Relaxed structures from a DFT study of Mg in place of Zn at the 180° domain wall on (21-30) in wurtzite ZnO

They can include metastable forms and reference structures, such as a clean host or a free molecule. Learned potentials proposed many of the starting structures, and made any amorphous part.

The defect with the wall at one place (MgO108Zn107), relaxed in r2SCAN+rVV10:
216
Lattice="10.3901 0 0 0 8.5351 0 -0.0003 3.0373 28.6637" pbc="T T T"
O 2.861 0.242 0.387
O 8.056 0.242 0.386
Zn 4.89 0.256 0.397
Zn 10.085 0.256 0.397
O 0.264 2.067 0.752
Zn 2.293 2.051 0.756
O 5.459 2.067 0.752
Zn 7.488 2.05 0.756
O 2.858 5.735 1.462
Zn 4.885 5.741 1.477
O 8.053 5.735 1.461
Zn 10.08 5.741 1.476
O 0.284 7.566 1.795
Zn 2.258 7.558 1.782
O 5.479 7.566 1.795
Zn 7.453 7.558 1.781
O 2.879 2.685 2.502
Zn 4.85 2.687 2.496
O 8.074 2.685 2.502
Zn 10.046 2.688 2.496
O 0.282 4.512 2.861
Zn 2.255 4.513 2.851
O 5.477 4.511 2.861
Zn 7.449 4.513 2.85
O 2.876 8.173 3.551
Zn 4.846 8.178 3.557
O 8.07 8.173 3.55
Zn 10.041 8.178 3.557
O 0.278 1.469 3.909
Zn 2.25 1.463 3.91
O 5.473 1.469 3.91
Zn 7.445 1.464 3.909
O 2.876 5.12 4.617
Zn 4.847 5.123 4.622
O 8.07 5.121 4.616
Zn 10.041 5.124 4.62
O 0.278 6.954 4.959
Zn 2.252 6.952 4.956
O 5.473 6.953 4.96
Zn 7.446 6.952 4.955
O 2.876 2.074 5.669
Zn 4.848 2.076 5.67
O 8.071 2.075 5.668
Zn 10.043 2.077 5.669
O 0.279 3.905 6.025
Zn 2.251 3.902 6.024
O 5.473 3.904 6.027
Zn 7.445 3.902 6.022
O 2.876 7.56 6.719
Zn 4.848 7.561 6.721
O 8.071 7.561 6.718
Zn 10.043 7.562 6.72
O 0.279 0.855 7.075
Zn 2.251 0.853 7.075
O 5.473 0.854 7.077
Zn 7.446 0.854 7.074
O 2.877 4.51 7.786
Zn 4.85 4.512 7.789
O 8.071 4.512 7.784
Zn 10.044 4.514 7.786
O 0.278 6.345 8.128
Zn 2.249 6.341 8.123
O 5.473 6.343 8.129
Zn 7.444 6.342 8.121
O 2.876 1.46 8.836
Zn 4.847 1.465 8.835
O 8.072 1.461 8.834
Zn 10.043 1.466 8.833
O 0.279 3.292 9.189
Zn 2.249 3.287 9.188
O 5.473 3.29 9.196
Zn 7.443 3.288 9.185
O 2.88 6.952 9.884
Zn 4.852 6.951 9.894
O 8.075 6.953 9.882
Zn 10.048 6.951 9.894
O 0.282 8.778 10.239
Zn 2.254 8.776 10.248
O 5.476 8.778 10.244
Zn 7.448 8.776 10.245
O 8.076 3.9 10.946
O 2.881 3.897 10.951
Zn 4.855 3.906 10.964
Zn 10.052 3.905 10.957
O 0.26 5.73 11.286
Zn 2.286 5.723 11.268
O 5.457 5.728 11.284
Zn 7.484 5.725 11.268
O 2.861 9.397 11.994
Zn 4.89 9.415 11.989
O 8.055 9.396 11.989
Zn 10.086 9.418 11.981
Zn 2.29 2.672 12.347
Zn 7.487 2.672 12.339
O 0.257 2.69 12.356
O 5.461 2.688 12.361
O 2.332 6.333 13.135
Zn 5.495 6.349 13.146
O 7.523 6.337 13.135
Zn 0.3 6.356 13.15
Zn 2.897 8.142 13.506
Zn 8.096 8.145 13.503
O 4.926 8.16 13.5
O 10.124 8.168 13.499
Mg 0.31 3.299 14.21
O 2.305 3.294 14.213
Zn 5.52 3.3 14.227
O 7.55 3.292 14.204
Zn 2.937 5.108 14.528
O 4.91 5.119 14.541
Zn 8.135 5.125 14.532
O 10.107 5.122 14.539
Zn 5.535 8.78 15.244
O 7.506 8.777 15.25
Zn 0.337 8.783 15.252
O 2.311 8.779 15.25
Zn 2.938 2.074 15.593
O 4.911 2.071 15.605
Zn 8.14 2.064 15.606
O 10.11 2.075 15.6
Zn 0.343 5.737 16.3
O 2.316 5.73 16.297
Zn 5.537 5.734 16.305
O 7.508 5.729 16.299
Zn 2.939 7.556 16.656
O 4.911 7.561 16.656
Zn 8.133 7.555 16.659
O 10.105 7.56 16.66
Zn 0.34 2.673 17.366
O 2.314 2.676 17.362
Zn 5.538 2.68 17.369
O 7.509 2.677 17.364
Zn 2.936 4.508 17.704
O 4.91 4.51 17.707
Zn 8.134 4.509 17.706
O 10.107 4.509 17.705
Zn 0.342 8.166 18.42
O 2.314 8.165 18.416
Zn 5.535 8.167 18.418
O 7.508 8.165 18.417
Zn 2.937 9.995 18.769
O 4.91 9.995 18.771
Zn 8.133 9.993 18.773
O 10.105 9.994 18.774
Zn 0.341 5.117 19.467
O 2.314 5.117 19.467
Zn 5.535 5.118 19.469
O 7.508 5.116 19.467
Zn 2.938 6.945 19.823
O 4.911 6.946 19.824
Zn 8.133 6.945 19.824
O 10.106 6.945 19.825
Zn 0.341 10.604 20.535
O 2.314 10.602 20.531
Zn 5.535 10.603 20.533
O 7.508 10.603 20.532
Zn 2.938 3.898 20.875
O 4.91 3.898 20.877
Zn 8.134 3.898 20.875
O 10.106 3.899 20.876
Zn 0.341 7.556 21.585
O 2.313 7.554 21.583
Zn 5.536 7.556 21.585
O 7.508 7.555 21.584
Zn 2.938 9.383 21.939
O 4.911 9.384 21.94
Zn 8.133 9.383 21.939
O 10.106 9.384 21.941
Zn 0.342 4.508 22.637
O 2.314 4.506 22.635
Zn 5.536 4.507 22.637
O 7.508 4.507 22.636
Zn 2.939 6.335 22.991
O 4.911 6.335 22.992
Zn 8.134 6.335 22.991
O 10.106 6.335 22.992
Zn 0.34 9.993 23.703
O 2.313 9.991 23.7
Zn 5.535 9.993 23.703
O 7.508 9.991 23.7
Zn 2.941 3.286 24.039
O 4.911 3.289 24.044
Zn 8.136 3.286 24.039
O 10.106 3.289 24.044
Zn 0.342 6.947 24.75
O 2.314 6.941 24.75
Zn 5.537 6.947 24.751
O 7.508 6.941 24.751
Zn 2.941 8.767 25.103
O 4.911 8.772 25.109
Zn 8.136 8.768 25.103
O 10.107 8.772 25.109
Zn 0.337 3.897 25.809
O 2.31 3.899 25.799
Zn 5.532 3.897 25.81
O 7.505 3.898 25.799
Zn 2.936 5.723 26.164
O 4.908 5.724 26.158
Zn 8.131 5.722 26.164
O 10.103 5.724 26.158
Zn 0.334 9.387 26.878
O 2.308 9.379 26.865
Zn 5.529 9.387 26.878
O 7.503 9.379 26.865
Zn 2.902 11.204 27.183
O 4.928 11.21 27.199
Zn 8.097 11.204 27.183
O 10.124 11.21 27.199
O 2.328 6.343 27.909
O 7.523 6.342 27.908
Zn 0.3 6.36 27.903
Zn 5.494 6.36 27.904
Zn 2.896 8.154 28.263
O 4.926 8.168 28.274
Zn 8.092 8.153 28.262
O 10.121 8.167 28.274

The defect with the wall at one place (MgO108Zn107), relaxed in r2SCAN+rVV10:
216
Lattice="10.3901 0 0 0 8.5351 0 -0.0003 3.0373 28.6637" pbc="T T T"
O 2.86 0.241 0.387
O 8.056 0.241 0.386
Zn 4.889 0.258 0.398
Zn 10.084 0.258 0.398
Zn 2.291 2.049 0.756
Zn 7.486 2.049 0.756
O 0.262 2.069 0.752
O 5.457 2.069 0.752
O 2.857 5.736 1.459
Zn 4.883 5.743 1.476
O 8.052 5.735 1.458
Zn 10.078 5.743 1.475
O 0.282 7.567 1.796
Zn 2.256 7.558 1.782
O 5.477 7.567 1.796
Zn 7.451 7.558 1.781
O 2.876 2.685 2.502
Zn 4.848 2.688 2.496
O 8.072 2.685 2.501
Zn 10.043 2.688 2.496
Zn 2.252 4.513 2.848
Zn 7.447 4.513 2.847
O 0.28 4.512 2.858
O 5.474 4.512 2.859
O 2.873 8.173 3.551
Zn 4.843 8.178 3.558
O 8.068 8.173 3.55
Zn 10.038 8.178 3.557
O 0.276 1.469 3.909
Zn 2.247 1.463 3.91
O 5.47 1.469 3.91
Zn 7.442 1.463 3.909
O 2.873 5.122 4.613
Zn 4.843 5.125 4.619
O 8.068 5.122 4.612
Zn 10.038 5.125 4.617
O 0.275 6.954 4.96
Zn 2.249 6.953 4.958
O 5.47 6.955 4.961
Zn 7.444 6.953 4.957
O 2.873 2.074 5.669
Zn 4.845 2.075 5.671
O 8.068 2.074 5.668
Zn 10.04 2.075 5.669
O 0.276 3.904 6.019
Zn 2.247 3.904 6.019
O 5.47 3.904 6.021
Zn 7.442 3.903 6.016
O 2.873 7.561 6.721
Zn 4.845 7.563 6.723
O 8.068 7.561 6.719
Zn 10.041 7.563 6.722
O 0.276 0.856 7.077
Zn 2.248 0.854 7.077
O 5.47 0.856 7.079
Zn 7.443 0.854 7.075
O 2.873 4.513 7.779
Zn 4.845 4.514 7.781
O 8.068 4.513 7.775
Zn 10.04 4.514 7.778
O 0.275 6.343 8.129
Zn 2.248 6.342 8.13
O 5.47 6.343 8.131
Zn 7.443 6.342 8.127
O 2.873 1.462 8.839
Zn 4.847 1.464 8.841
O 8.068 1.462 8.837
Zn 10.042 1.464 8.839
O 0.277 3.294 9.181
Zn 2.247 3.292 9.182
O 5.469 3.295 9.188
Zn 7.44 3.292 9.177
O 2.873 6.947 9.891
O 8.068 6.947 9.887
Zn 4.845 6.953 9.89
Zn 10.04 6.951 9.89
O 0.277 8.777 10.243
Zn 2.247 8.774 10.243
O 5.469 8.779 10.249
Zn 7.44 8.773 10.239
O 2.877 3.904 10.944
O 8.073 3.906 10.935
Zn 10.047 3.9 10.945
Zn 4.85 3.903 10.954
O 0.278 5.732 11.3
Zn 2.25 5.73 11.305
O 5.475 5.731 11.298
Zn 7.447 5.73 11.302
O 2.879 9.387 12.006
Zn 4.854 9.396 12.019
O 8.075 9.382 12
Zn 10.052 9.397 12.009
O 0.249 2.684 12.34
Zn 2.279 2.674 12.326
O 5.46 2.682 12.343
Zn 7.484 2.672 12.315
Zn 4.891 6.367 13.044
O 8.052 6.351 13.047
Zn 10.083 6.373 13.05
O 2.863 6.346 13.05
O 0.264 8.182 13.414
Zn 2.292 8.157 13.403
O 5.457 8.176 13.414
Zn 7.486 8.162 13.401
Mg 0.301 3.299 14.194
O 2.294 3.287 14.198
Zn 5.519 3.301 14.205
O 7.553 3.282 14.186
Zn 2.906 5.084 14.559
O 4.932 5.107 14.553
Zn 8.098 5.103 14.562
O 10.124 5.111 14.551
Zn 0.306 8.786 15.287
O 2.335 8.781 15.265
Zn 5.499 8.786 15.281
O 7.525 8.777 15.265
Zn 2.938 2.071 15.582
O 4.911 2.079 15.597
Zn 8.136 2.058 15.596
O 10.108 2.077 15.597
Zn 0.339 5.734 16.292
O 2.314 5.728 16.303
Zn 5.534 5.731 16.301
O 7.505 5.728 16.308
Zn 2.936 7.556 16.654
O 4.909 7.555 16.665
Zn 8.131 7.555 16.656
O 10.104 7.555 16.668
Zn 0.344 2.678 17.362
O 2.317 2.679 17.355
Zn 5.54 2.686 17.364
O 7.511 2.68 17.358
Zn 2.939 4.506 17.712
O 4.912 4.512 17.713
Zn 8.139 4.506 17.713
O 10.111 4.51 17.709
Zn 0.346 8.166 18.427
O 2.316 8.164 18.419
Zn 5.54 8.166 18.425
O 7.511 8.164 18.42
Zn 2.94 9.995 18.762
O 4.914 9.996 18.766
Zn 8.135 9.994 18.766
O 10.108 9.995 18.769
Zn 0.344 5.117 19.47
O 2.316 5.117 19.471
Zn 5.539 5.118 19.472
O 7.511 5.117 19.471
Zn 2.941 6.945 19.826
O 4.914 6.946 19.828
Zn 8.136 6.945 19.827
O 10.109 6.945 19.829
Zn 0.344 10.604 20.53
O 2.317 10.602 20.526
Zn 5.538 10.603 20.529
O 7.511 10.602 20.528
Zn 2.941 3.896 20.877
O 4.914 3.897 20.879
Zn 8.137 3.896 20.877
O 10.109 3.898 20.878
Zn 0.344 7.556 21.588
O 2.316 7.555 21.586
Zn 5.539 7.556 21.588
O 7.511 7.555 21.587
Zn 2.941 9.384 21.936
O 4.914 9.385 21.938
Zn 8.136 9.384 21.936
O 10.109 9.385 21.939
Zn 0.344 4.507 22.638
O 2.316 4.506 22.637
Zn 5.539 4.507 22.638
O 7.511 4.506 22.637
Zn 2.942 6.334 22.992
O 4.914 6.335 22.994
Zn 8.137 6.334 22.993
O 10.109 6.335 22.994
Zn 0.343 9.993 23.702
O 2.316 9.992 23.698
Zn 5.538 9.993 23.701
O 7.511 9.992 23.699
Zn 2.943 3.286 24.04
O 4.914 3.289 24.046
Zn 8.138 3.286 24.04
O 10.109 3.289 24.045
Zn 0.345 6.947 24.752
O 2.316 6.941 24.752
Zn 5.54 6.947 24.752
O 7.511 6.941 24.752
Zn 2.943 8.768 25.101
O 4.914 8.773 25.108
Zn 8.138 8.768 25.101
O 10.109 8.773 25.108
Zn 0.339 3.898 25.81
O 2.312 3.898 25.799
Zn 5.534 3.897 25.811
O 7.507 3.898 25.799
Zn 2.938 5.722 26.165
O 4.91 5.725 26.159
Zn 8.133 5.722 26.165
O 10.105 5.725 26.159
Zn 0.335 9.388 26.877
O 2.309 9.379 26.863
Zn 5.53 9.389 26.877
O 7.504 9.379 26.863
Zn 2.903 11.203 27.183
O 4.929 11.211 27.2
Zn 8.098 11.203 27.183
O 10.124 11.21 27.2
O 2.329 6.342 27.909
O 7.524 6.341 27.909
Zn 0.3 6.361 27.904
Zn 5.495 6.361 27.905
Zn 2.897 8.153 28.261
O 4.926 8.169 28.273
Zn 8.092 8.153 28.26
O 10.121 8.169 28.272

The defect with the wall at one place (MgO108Zn107), relaxed in r2SCAN+rVV10:
216
Lattice="10.3901 0 0 0 8.5351 0 -0.0003 3.0373 28.6637" pbc="T T T"
O 2.864 0.242 0.39
O 8.059 0.242 0.39
Zn 4.893 0.257 0.402
Zn 10.088 0.257 0.402
Zn 2.295 2.05 0.758
Zn 7.49 2.05 0.758
O 0.266 2.068 0.753
O 5.461 2.068 0.754
O 2.861 5.735 1.463
Zn 4.887 5.742 1.479
O 8.056 5.735 1.463
Zn 10.082 5.742 1.479
O 0.286 7.566 1.799
Zn 2.26 7.558 1.786
O 5.481 7.566 1.799
Zn 7.455 7.558 1.786
O 2.881 2.685 2.503
Zn 4.853 2.688 2.498
O 8.076 2.686 2.503
Zn 10.048 2.688 2.498
O 0.284 4.512 2.863
Zn 2.257 4.513 2.852
O 5.479 4.512 2.863
Zn 7.451 4.513 2.853
O 2.877 8.172 3.555
Zn 4.848 8.177 3.562
O 8.072 8.173 3.555
Zn 10.043 8.178 3.562
O 0.28 1.469 3.91
Zn 2.252 1.463 3.911
O 5.475 1.469 3.911
Zn 7.447 1.464 3.911
O 2.877 5.122 4.617
Zn 4.848 5.124 4.623
O 8.072 5.122 4.617
Zn 10.043 5.125 4.622
O 0.28 6.954 4.965
Zn 2.253 6.952 4.962
O 5.475 6.954 4.965
Zn 7.449 6.952 4.962
O 2.878 2.075 5.669
Zn 4.85 2.076 5.671
O 8.072 2.075 5.669
Zn 10.045 2.076 5.67
O 0.28 3.904 6.026
Zn 2.252 3.904 6.024
O 5.475 3.904 6.027
Zn 7.447 3.904 6.025
O 2.877 7.56 6.725
Zn 4.85 7.561 6.727
O 8.072 7.56 6.725
Zn 10.045 7.561 6.727
O 0.28 0.855 7.075
Zn 2.252 0.854 7.075
O 5.475 0.855 7.077
Zn 7.447 0.854 7.075
O 2.878 4.513 7.783
Zn 4.85 4.514 7.787
O 8.072 4.514 7.785
Zn 10.044 4.515 7.785
O 0.28 6.343 8.137
Zn 2.252 6.342 8.134
O 5.475 6.344 8.137
Zn 7.447 6.343 8.135
O 2.877 1.464 8.834
Zn 4.85 1.465 8.837
O 8.073 1.465 8.835
Zn 10.045 1.465 8.835
O 0.28 3.293 9.189
Zn 2.252 3.293 9.189
O 5.475 3.293 9.193
Zn 7.447 3.293 9.192
O 2.878 6.948 9.896
Zn 10.046 6.949 9.901
Zn 4.851 6.952 9.9
O 8.072 6.951 9.897
O 0.28 8.78 10.241
Zn 2.251 8.778 10.237
O 5.475 8.783 10.245
Zn 7.446 8.781 10.24
O 2.878 3.901 10.949
Zn 10.046 3.9 10.949
Zn 4.85 3.906 10.95
O 8.071 3.899 10.952
O 0.277 5.73 11.31
Zn 2.247 5.726 11.299
O 5.476 5.731 11.307
Zn 7.448 5.727 11.3
O 2.882 9.39 11.997
Zn 4.855 9.39 12.01
O 8.074 9.395 11.999
Zn 10.05 9.396 12.002
O 0.278 2.686 12.362
Zn 2.247 2.677 12.351
O 5.474 2.685 12.363
Zn 7.445 2.684 12.37
O 2.884 6.339 13.06
Zn 4.858 6.348 13.075
O 8.077 6.337 13.064
Zn 10.055 6.351 13.085
O 0.261 8.175 13.399
Zn 2.287 8.163 13.382
O 5.46 8.169 13.399
Zn 7.486 8.162 13.382
O 2.834 3.295 14.112
Zn 4.868 3.319 14.102
O 8.089 3.305 14.103
Mg 10.082 3.314 14.111
O 0.264 5.124 14.472
Zn 2.29 5.122 14.46
O 5.455 5.122 14.47
Zn 7.482 5.105 14.456
O 7.527 8.776 15.249
Zn 0.302 8.786 15.268
O 2.332 8.767 15.251
Zn 5.498 8.79 15.26
Zn 2.897 2.04 15.626
Zn 8.105 2.046 15.618
O 4.923 2.065 15.613
O 10.137 2.066 15.613
Zn 0.309 5.739 16.333
O 2.338 5.73 16.325
Zn 5.5 5.737 16.337
O 7.526 5.729 16.319
Zn 2.937 7.551 16.648
Zn 8.128 7.551 16.643
O 4.911 7.563 16.657
O 10.102 7.56 16.662
Zn 0.34 2.675 17.363
O 2.314 2.678 17.371
Zn 5.538 2.682 17.357
O 7.511 2.679 17.361
Zn 2.938 4.506 17.713
O 4.912 4.506 17.722
Zn 8.134 4.509 17.71
O 10.107 4.505 17.72
Zn 0.347 8.171 18.423
O 2.318 8.167 18.416
Zn 5.543 8.171 18.421
O 7.513 8.166 18.413
Zn 2.945 9.991 18.776
O 4.917 9.998 18.772
Zn 8.137 9.992 18.772
O 10.108 9.996 18.778
Zn 0.347 5.117 19.479
O 2.318 5.116 19.477
Zn 5.542 5.118 19.481
O 7.513 5.116 19.475
Zn 2.942 6.946 19.822
O 4.915 6.948 19.824
Zn 8.137 6.946 19.82
O 10.11 6.946 19.825
Zn 0.346 10.603 20.536
O 2.318 10.602 20.535
Zn 5.54 10.604 20.533
O 7.513 10.603 20.532
Zn 2.943 3.897 20.883
O 4.915 3.897 20.884
Zn 8.139 3.897 20.881
O 10.11 3.897 20.884
Zn 0.345 7.556 21.586
O 2.318 7.554 21.585
Zn 5.54 7.556 21.585
O 7.513 7.554 21.583
Zn 2.943 9.382 21.942
O 4.916 9.384 21.942
Zn 8.138 9.383 21.939
O 10.11 9.384 21.944
Zn 0.346 4.507 22.644
O 2.318 4.507 22.642
Zn 5.541 4.507 22.644
O 7.513 4.506 22.641
Zn 2.943 6.335 22.993
O 4.916 6.337 22.993
Zn 8.138 6.335 22.992
O 10.11 6.336 22.994
Zn 0.344 9.993 23.706
O 2.318 9.991 23.703
Zn 5.539 9.993 23.704
O 7.513 9.991 23.701
Zn 2.945 3.285 24.044
O 4.915 3.288 24.049
Zn 8.14 3.285 24.044
O 10.11 3.288 24.049
Zn 0.346 6.947 24.753
O 2.318 6.941 24.753
Zn 5.541 6.947 24.753
O 7.513 6.941 24.752
Zn 2.945 8.767 25.106
O 4.916 8.772 25.111
Zn 8.14 8.768 25.105
O 10.111 8.772 25.112
Zn 0.341 3.897 25.814
O 2.314 3.898 25.804
Zn 5.536 3.897 25.814
O 7.509 3.898 25.803
Zn 2.94 5.723 26.166
O 4.912 5.725 26.16
Zn 8.135 5.723 26.166
O 10.107 5.725 26.16
Zn 0.338 9.388 26.881
O 2.312 9.379 26.867
Zn 5.533 9.388 26.88
O 7.507 9.379 26.867
Zn 2.905 11.203 27.188
O 4.932 11.21 27.203
Zn 8.101 11.203 27.187
O 10.127 11.21 27.203
O 2.332 6.342 27.911
O 7.526 6.342 27.91
Zn 0.303 6.361 27.906
Zn 5.498 6.361 27.906
Zn 2.9 8.153 28.265
O 4.929 8.168 28.276
Zn 8.095 8.153 28.264
O 10.123 8.168 28.276

The defect with the wall at one place (MgO108Zn107), relaxed in r2SCAN+rVV10:
216
Lattice="10.3901 0 0 0 8.5351 0 -0.0003 3.0373 28.6637" pbc="T T T"
O 2.864 0.242 0.389
O 8.059 0.242 0.389
Zn 4.893 0.257 0.4
Zn 10.088 0.257 0.4
Zn 2.295 2.05 0.759
Zn 7.49 2.05 0.759
O 0.266 2.068 0.754
O 5.461 2.068 0.754
O 2.861 5.735 1.464
Zn 4.888 5.742 1.48
O 8.056 5.735 1.464
Zn 10.082 5.742 1.48
O 0.286 7.567 1.798
Zn 2.26 7.558 1.784
O 5.481 7.567 1.798
Zn 7.455 7.558 1.785
O 2.881 2.685 2.504
Zn 4.853 2.688 2.499
O 8.076 2.685 2.505
Zn 10.048 2.688 2.499
O 0.284 4.512 2.864
Zn 2.257 4.513 2.853
O 5.479 4.511 2.864
Zn 7.452 4.513 2.854
O 2.877 8.173 3.554
Zn 4.848 8.178 3.56
O 8.072 8.173 3.554
Zn 10.043 8.178 3.56
O 0.28 1.469 3.912
Zn 2.252 1.463 3.912
O 5.476 1.469 3.912
Zn 7.447 1.464 3.912
O 2.878 5.121 4.618
Zn 4.848 5.124 4.624
O 8.072 5.121 4.619
Zn 10.043 5.124 4.624
O 0.28 6.954 4.963
Zn 2.253 6.952 4.96
O 5.476 6.954 4.963
Zn 7.449 6.953 4.96
O 2.878 2.075 5.67
Zn 4.85 2.076 5.672
O 8.073 2.075 5.671
Zn 10.045 2.076 5.672
O 0.28 3.904 6.027
Zn 2.252 3.903 6.025
O 5.475 3.904 6.028
Zn 7.448 3.903 6.026
O 2.878 7.561 6.722
Zn 4.85 7.563 6.724
O 8.073 7.562 6.723
Zn 10.045 7.562 6.725
O 0.28 0.856 7.079
Zn 2.253 0.855 7.078
O 5.475 0.856 7.08
Zn 7.448 0.855 7.079
O 2.878 4.513 7.785
Zn 4.851 4.513 7.788
O 8.072 4.513 7.787
Zn 10.044 4.513 7.787
O 0.28 6.343 8.133
Zn 2.252 6.342 8.129
O 5.475 6.343 8.132
Zn 7.447 6.343 8.131
O 2.878 1.464 8.838
Zn 4.85 1.466 8.84
O 8.073 1.465 8.839
Zn 10.045 1.465 8.838
O 0.28 3.294 9.194
Zn 2.253 3.293 9.191
O 5.475 3.294 9.196
Zn 7.448 3.293 9.196
O 2.878 6.951 9.89
Zn 4.85 6.952 9.893
O 8.072 6.953 9.891
Zn 10.045 6.951 9.894
O 0.28 8.78 10.246
Zn 2.253 8.778 10.244
O 5.475 8.781 10.247
Zn 7.447 8.781 10.247
O 2.877 3.902 10.953
Zn 4.851 3.904 10.958
O 8.072 3.901 10.957
Zn 10.048 3.899 10.956
O 0.277 5.734 11.303
Zn 2.248 5.732 11.294
O 5.476 5.734 11.3
Zn 7.448 5.732 11.295
O 2.878 9.386 12.004
Zn 4.849 9.392 12.006
O 8.072 9.389 12.007
Zn 10.046 9.396 12.001
Zn 2.244 2.675 12.348
O 0.273 2.686 12.372
O 5.471 2.684 12.367
Zn 7.44 2.68 12.364
O 2.881 6.347 13.052
Zn 4.854 6.344 13.064
O 8.076 6.342 13.056
Zn 10.052 6.347 13.074
O 0.281 8.176 13.415
Zn 2.253 8.17 13.418
O 5.48 8.171 13.413
Zn 7.453 8.167 13.42
O 2.867 3.288 14.118
Zn 4.842 3.298 14.133
O 8.095 3.289 14.121
Mg 10.056 3.298 14.134
Zn 2.287 5.122 14.438
Zn 7.475 5.107 14.435
O 0.262 5.115 14.455
O 5.452 5.118 14.454
O 2.864 8.785 15.164
Zn 4.893 8.804 15.159
O 8.058 8.789 15.165
Zn 10.09 8.808 15.169
O 0.264 2.084 15.526
Zn 2.293 2.058 15.523
O 5.455 2.08 15.527
Zn 7.481 2.067 15.511
Zn 0.303 5.742 16.311
O 2.333 5.725 16.307
Zn 5.495 5.738 16.317
O 7.523 5.722 16.302
Zn 2.902 7.532 16.677
Zn 8.092 7.53 16.672
O 10.122 7.549 16.673
O 4.93 7.551 16.67
Zn 0.308 2.681 17.394
O 2.336 2.68 17.383
Zn 5.501 2.688 17.396
O 7.526 2.681 17.377
Zn 2.934 4.504 17.701
O 4.908 4.513 17.714
Zn 8.13 4.504 17.698
O 10.105 4.511 17.709
Zn 0.341 8.168 18.417
O 2.313 8.167 18.422
Zn 5.538 8.169 18.416
O 7.509 8.165 18.419
Zn 2.938 9.993 18.772
O 4.911 9.992 18.781
Zn 8.132 9.994 18.766
O 10.104 9.992 18.781
Zn 0.346 5.122 19.472
O 2.316 5.119 19.47
Zn 5.542 5.124 19.475
O 7.512 5.119 19.468
Zn 2.942 6.944 19.829
O 4.914 6.95 19.828
Zn 8.138 6.944 19.827
O 10.109 6.948 19.829
Zn 0.345 10.604 20.541
O 2.316 10.601 20.537
Zn 5.542 10.604 20.541
O 7.512 10.601 20.534
Zn 2.941 3.898 20.874
O 4.914 3.899 20.877
Zn 8.136 3.897 20.873
O 10.109 3.899 20.877
Zn 0.344 7.556 21.588
O 2.317 7.555 21.588
Zn 5.54 7.557 21.588
O 7.512 7.555 21.586
Zn 2.942 9.383 21.943
O 4.915 9.384 21.945
Zn 8.137 9.383 21.941
O 10.109 9.384 21.945
Zn 0.344 4.507 22.638
O 2.317 4.506 22.637
Zn 5.539 4.507 22.639
O 7.512 4.506 22.636
Zn 2.942 6.334 22.994
O 4.915 6.335 22.995
Zn 8.137 6.334 22.993
O 10.109 6.335 22.995
Zn 0.344 9.993 23.707
O 2.317 9.991 23.705
Zn 5.539 9.993 23.708
O 7.512 9.991 23.703
Zn 2.944 3.287 24.041
O 4.915 3.289 24.047
Zn 8.139 3.287 24.04
O 10.11 3.289 24.046
Zn 0.345 6.946 24.753
O 2.317 6.941 24.754
Zn 5.541 6.946 24.753
O 7.512 6.941 24.753
Zn 2.944 8.767 25.106
O 4.915 8.772 25.113
Zn 8.139 8.767 25.106
O 10.11 8.771 25.113
Zn 0.34 3.897 25.812
O 2.313 3.898 25.802
Zn 5.536 3.897 25.812
O 7.508 3.898 25.801
Zn 2.94 5.722 26.167
O 4.911 5.725 26.161
Zn 8.135 5.722 26.167
O 10.106 5.725 26.161
Zn 0.337 9.387 26.882
O 2.311 9.378 26.868
Zn 5.532 9.387 26.882
O 7.507 9.378 26.868
Zn 2.905 11.203 27.186
O 4.931 11.21 27.202
Zn 8.1 11.203 27.186
O 10.126 11.21 27.202
O 2.331 6.342 27.911
O 7.526 6.342 27.911
Zn 0.302 6.36 27.907
Zn 5.498 6.36 27.907
Zn 2.9 8.153 28.265
O 4.929 8.168 28.277
Zn 8.095 8.153 28.265
O 10.123 8.168 28.277
